Relaxed structures: Cr on CdZnTe2(001)

The contact is strained to fit the semiconductor's face, in one or more orientations, and the learned potential PET-MAD chose the terminations. DFT then relaxed each cell, with the semiconductor's middle held.

A periodic cell with two interfaces (Cd8Cr40Te20Zn8), relaxed in r2SCAN:
76
Lattice="4.4678 4.4678 0 -4.4678 4.4678 0 -2.8979 0.8367 39.4359" pbc="T T T"
Te -2.234 4.468 0
Te 2.234 4.468 0
Cd -2.234 2.234 1.724
Cd -2.234 6.702 1.724
Te 0 2.234 3.447
Te 0 6.702 3.447
Zn -4.468 4.468 4.912
Zn 0 4.468 4.912
Te -2.234 4.468 6.376
Te 2.234 4.468 6.376
Cd -2.291 2.234 8.063
Cd -2.117 6.721 8.157
Te -0.032 2.002 9.665
Te 0.137 6.734 10.029
Zn -0.122 4.238 10.852
Te 2.831 4.75 12.512
Te -2.53 6.088 12.572
Zn -3.376 3.42 12.734
Cr -0.685 2.772 13.025
Cr 0.142 5.461 13.034
Cr 1.059 3.632 14.28
Cr -1.539 4.451 14.346
Cr -2.534 1.855 14.428
Cr -4.304 5.414 14.448
Cr -0.813 7.232 14.376
Cr -3.426 3.606 15.746
Cr -0.713 2.709 15.807
Cr 2.842 4.53 15.762
Cr 0.156 5.39 15.785
Cr -2.511 6.299 15.768
Cr -2.517 1.832 17.208
Cr 1.052 3.604 17.176
Cr -1.625 4.507 17.193
Cr -4.305 5.402 17.234
Cr -0.733 7.18 17.21
Cr -0.721 2.717 18.598
Cr -3.413 3.601 18.585
Cr 0.153 5.393 18.584
Cr -2.518 6.292 18.595
Cr -1.619 8.989 18.577
Cr -2.515 1.834 20.038
Cr 1.056 3.61 20.027
Cr -1.62 4.514 20.037
Cr -4.306 5.392 20.049
Cr -0.732 7.192 20.022
Cr -0.727 2.718 21.413
Cr -3.423 3.6 21.414
Cr 0.153 5.39 21.376
Cr -2.507 6.296 21.434
Cr -1.617 8.975 21.372
Cr -0.731 7.191 22.793
Cr -2.465 1.754 22.882
Cr 0.999 3.68 22.88
Cr -1.63 4.514 22.921
Cr -4.277 5.426 22.916
Cr -1.624 9.03 24.145
Cr -0.676 2.594 24.228
Cr 0.099 5.347 24.16
Te -3.379 3.398 24.66
Te -2.508 6.552 24.724
Te -5.571 5.414 26.636
Te -0.209 5.17 26.822
Cd -0.646 7.551 28.276
Cd -0.747 3.046 28.543
Te -2.865 7.502 30.108
Te -2.984 3.09 30.179
Zn -2.892 5.322 31.622
Zn 1.565 5.272 31.584
Te -5.132 5.304 33.06
Te -0.664 5.304 33.06
Cd -0.664 3.071 34.783
Cd -0.664 7.538 34.783
Te -2.898 3.071 36.507
Te -2.898 7.538 36.507
Zn -2.898 5.304 37.971
Zn 1.57 5.304 37.971
